Relaxed structures: P63/mmc BN(0001) on Fm-3m ScN(100)

9 cells of BN(0001) on 5 of ScN(100), with [1-100] along [001]; the film is strained by +3.9% and +0.0% in the plane and +0.6% along its normal. The learned potential PET-MAD placed the film on the substrate, for up to three pairs of terminations. DFT then relaxed up to 6 Å on each side of the interface, with the rest of the substrate held and the rest of the film rigid, and the same atoms of each slab alone.

The interface (54 B, 104 N and 50 Sc atoms), relaxed in r2SCAN+rVV10:
208
Lattice="3.1844 3.1844 0 -9.5532 6.3688 0 0 0 53.76" pbc="T T F"
N -3.184 3.183 6.84
N 0 3.183 6.84
N -6.369 6.367 6.84
N -3.184 6.367 6.84
N -6.369 9.552 6.84
Sc -1.592 1.591 6.868
Sc 1.592 1.591 6.868
Sc -4.777 4.775 6.868
Sc -1.592 4.775 6.868
Sc -4.777 7.96 6.868
N -1.594 1.591 9.025
N 1.591 1.591 9.025
Sc -3.182 3.185 9.041
Sc 0.003 3.185 9.041
N -4.778 4.775 9.025
N -1.594 4.775 9.025
Sc -9.55 6.369 9.041
Sc -6.366 6.369 9.041
Sc -3.182 6.369 9.041
N -4.778 7.96 9.025
N 0 0 11.26
Sc -1.592 1.592 11.26
Sc 1.592 1.592 11.26
N -3.184 3.184 11.26
N 0 3.184 11.26
Sc -4.777 4.777 11.26
Sc -1.592 4.777 11.26
N -6.369 6.369 11.26
N -3.184 6.369 11.26
Sc -4.777 7.961 11.26
Sc 0 0 13.512
N -1.592 1.592 13.512
N 1.592 1.592 13.512
Sc -3.184 3.184 13.512
Sc 0 3.184 13.512
N -4.777 4.777 13.512
N -1.592 4.777 13.512
Sc -6.369 6.369 13.512
Sc -3.184 6.369 13.512
N -4.777 7.961 13.512
N 0 0 15.763
Sc -1.592 1.592 15.763
Sc 1.592 1.592 15.763
N -3.184 3.184 15.763
N 0 3.184 15.763
Sc -4.777 4.777 15.763
Sc -1.592 4.777 15.763
N -6.369 6.369 15.763
N -3.184 6.369 15.763
Sc -4.777 7.961 15.763
Sc 0 0 18.015
N -1.592 1.592 18.015
N 1.592 1.592 18.015
Sc -3.184 3.184 18.015
Sc 0 3.184 18.015
N -4.777 4.777 18.015
N -1.592 4.777 18.015
Sc -6.369 6.369 18.015
Sc -3.184 6.369 18.015
N -4.777 7.961 18.015
N 0 0 20.267
Sc -1.592 1.592 20.267
Sc 1.592 1.592 20.267
N -3.184 3.184 20.267
N 0 3.184 20.267
Sc -4.777 4.777 20.267
Sc -1.592 4.777 20.267
N -6.369 6.369 20.267
N -3.184 6.369 20.267
Sc -4.777 7.961 20.267
Sc 0.003 0.003 22.507
N -1.59 1.595 22.506
N 1.595 1.595 22.506
Sc -3.181 3.188 22.507
Sc 0.003 3.187 22.506
N -4.774 4.779 22.506
N -1.589 4.779 22.505
Sc -6.366 6.372 22.506
Sc -3.181 6.372 22.506
N -4.774 7.964 22.506
N 0.006 0.007 24.76
Sc -1.587 1.598 24.752
Sc 1.598 1.598 24.753
N -3.178 3.191 24.759
N 0.006 3.19 24.761
Sc -4.77 4.782 24.753
Sc -1.587 4.783 24.753
N -6.363 6.375 24.761
N -3.179 6.375 24.761
Sc -4.771 7.968 24.753
N -1.59 1.596 26.945
Sc -3.174 3.198 26.939
Sc 0.011 3.196 26.93
N -4.771 4.779 26.944
N -1.588 4.782 26.94
Sc -9.539 6.379 26.938
Sc -6.36 6.383 26.934
Sc -3.17 6.378 26.933
N -7.955 7.965 26.94
N -4.775 7.967 26.943
N -2.975 3.679 30.172
B -4.398 4.037 30.218
B -1.914 4.74 30.19
N -2.271 6.162 30.216
N -8.993 6.515 30.176
N -6.509 7.218 30.206
B -7.932 7.574 30.192
B -5.45 8.277 30.212
N -1.203 1.917 30.329
B -2.62 2.258 30.254
N 1.272 2.625 30.27
B -0.149 2.969 30.304
B 2.324 3.684 30.261
N -0.494 4.39 30.259
N -4.741 5.455 30.312
B -6.161 5.798 30.288
B -3.691 6.512 30.294
N -4.033 7.932 30.307
B -1.218 1.898 33.528
N -2.638 2.246 33.529
B 1.259 2.605 33.528
N -0.162 2.953 33.529
B -2.987 3.666 33.529
N 2.314 3.662 33.529
N -4.408 4.015 33.529
B -0.509 4.374 33.529
N -1.931 4.722 33.529
B -4.756 5.435 33.527
N -6.176 5.783 33.529
B -2.28 6.143 33.53
B -9.003 6.497 33.529
N -3.701 6.491 33.53
B -6.525 7.203 33.528
N -7.946 7.553 33.528
B -4.049 7.912 33.529
N -5.47 8.261 33.529
N -1.179 1.939 36.793
B -2.599 2.288 36.792
N 1.298 2.647 36.793
B -0.123 2.995 36.792
N -2.948 3.708 36.793
B 2.354 3.703 36.792
B -4.369 4.057 36.792
N -0.471 4.416 36.793
B -1.892 4.764 36.792
N -4.717 5.477 36.793
B -6.138 5.826 36.792
N -2.24 6.185 36.793
N -8.963 6.539 36.793
B -3.661 6.534 36.792
N -6.486 7.246 36.793
B -7.907 7.595 36.792
N -4.009 7.954 36.793
B -5.43 8.303 36.792
B -1.183 1.935 40.046
N -2.604 2.284 40.046
B 1.294 2.643 40.046
N -0.128 2.992 40.046
B -2.952 3.704 40.046
N 2.349 3.699 40.046
N -4.373 4.053 40.046
B -0.476 4.412 40.046
N -1.897 4.761 40.046
B -4.721 5.474 40.046
N -6.142 5.822 40.046
B -2.245 6.181 40.046
B -8.967 6.535 40.046
N -3.666 6.53 40.046
B -6.49 7.243 40.046
N -7.912 7.591 40.046
B -4.014 7.95 40.046
N -5.435 8.299 40.046
N -1.168 1.944 43.437
B -2.588 2.292 43.437
N 1.309 2.652 43.437
B -0.111 3 43.437
N -2.937 3.713 43.437
B 2.365 3.708 43.437
B -4.357 4.061 43.437
N -0.46 4.421 43.437
B -1.88 4.769 43.437
N -4.706 5.482 43.437
B -6.126 5.831 43.437
N -2.229 6.19 43.437
N -8.952 6.544 43.437
B -3.649 6.538 43.437
N -6.475 7.251 43.437
B -7.895 7.6 43.437
N -3.998 7.959 43.437
B -5.419 8.307 43.437
B -1.181 1.921 46.8
N -2.602 2.27 46.801
B 1.296 2.629 46.8
N -0.125 2.978 46.801
B -2.95 3.69 46.8
N 2.352 3.685 46.801
N -4.371 4.039 46.801
B -0.473 4.398 46.8
N -1.894 4.747 46.801
B -4.719 5.46 46.8
N -6.14 5.808 46.801
B -2.242 6.167 46.8
B -8.965 6.521 46.8
N -3.663 6.516 46.801
B -6.488 7.229 46.8
N -7.909 7.577 46.801
B -4.012 7.936 46.8
N -5.433 8.285 46.801

The strained slab of P63/mmc BN(0001) alone (54 B and 54 N atoms), relaxed in r2SCAN+rVV10:
108
Lattice="3.1844 3.1844 0 -9.5532 6.3688 0 0 0 30.24" pbc="T T F"
N -1.174 1.927 6.735
B -2.595 2.276 6.736
N 1.302 2.635 6.735
B -0.118 2.983 6.737
N -2.943 3.696 6.735
B 2.359 3.691 6.737
B -4.364 4.045 6.737
N -0.467 4.404 6.735
B -1.887 4.752 6.737
N -4.713 5.465 6.735
B -6.133 5.814 6.737
N -2.236 6.173 6.735
N -8.959 6.527 6.735
B -3.656 6.521 6.737
N -6.482 7.234 6.735
B -7.902 7.583 6.737
N -4.005 7.942 6.735
B -5.425 8.291 6.737
B -1.212 1.896 10.103
N -2.633 2.245 10.104
B 1.265 2.604 10.104
N -0.156 2.952 10.104
B -2.981 3.665 10.104
N 2.32 3.66 10.104
N -4.402 4.014 10.104
B -0.504 4.373 10.104
N -1.925 4.721 10.105
B -4.75 5.434 10.104
N -6.171 5.783 10.104
B -2.273 6.142 10.104
B -8.996 6.496 10.104
N -3.694 6.491 10.104
B -6.519 7.204 10.104
N -7.94 7.552 10.104
B -4.042 7.911 10.104
N -5.463 8.26 10.104
N -1.203 1.913 13.496
B -2.623 2.262 13.496
N 1.274 2.621 13.496
B -0.147 2.97 13.496
N -2.972 3.683 13.496
B 2.33 3.677 13.496
B -4.393 4.031 13.496
N -0.495 4.39 13.496
B -1.916 4.739 13.496
N -4.741 5.452 13.496
B -6.162 5.8 13.496
N -2.264 6.159 13.496
N -8.987 6.513 13.496
B -3.685 6.508 13.496
N -6.51 7.221 13.496
B -7.931 7.569 13.496
N -4.033 7.928 13.496
B -5.454 8.277 13.496
B -1.207 1.91 16.75
N -2.628 2.258 16.749
B 1.269 2.617 16.75
N -0.152 2.966 16.749
B -2.976 3.679 16.75
N 2.325 3.674 16.749
N -4.397 4.027 16.749
B -0.5 4.386 16.75
N -1.921 4.735 16.749
B -4.745 5.448 16.75
N -6.167 5.796 16.749
B -2.269 6.156 16.75
B -8.991 6.509 16.75
N -3.69 6.504 16.749
B -6.514 7.217 16.75
N -7.936 7.566 16.749
B -4.038 7.925 16.75
N -5.459 8.273 16.749
N -1.192 1.919 20.141
B -2.612 2.267 20.14
N 1.285 2.626 20.141
B -0.135 2.974 20.14
N -2.961 3.688 20.141
B 2.341 3.682 20.14
B -4.381 4.036 20.14
N -0.484 4.395 20.141
B -1.904 4.744 20.14
N -4.73 5.457 20.141
B -6.15 5.805 20.14
N -2.253 6.164 20.141
N -8.976 6.518 20.141
B -3.674 6.513 20.14
N -6.499 7.226 20.141
B -7.919 7.574 20.14
N -4.022 7.934 20.141
B -5.443 8.282 20.14
B -1.205 1.896 23.504
N -2.626 2.244 23.505
B 1.272 2.603 23.504
N -0.149 2.952 23.505
B -2.974 3.665 23.504
N 2.327 3.66 23.505
N -4.395 4.013 23.505
B -0.497 4.372 23.504
N -1.918 4.721 23.505
B -4.743 5.434 23.504
N -6.164 5.783 23.505
B -2.267 6.142 23.504
B -8.989 6.495 23.504
N -3.688 6.49 23.505
B -6.512 7.203 23.504
N -7.933 7.552 23.505
B -4.036 7.911 23.504
N -5.457 8.259 23.505
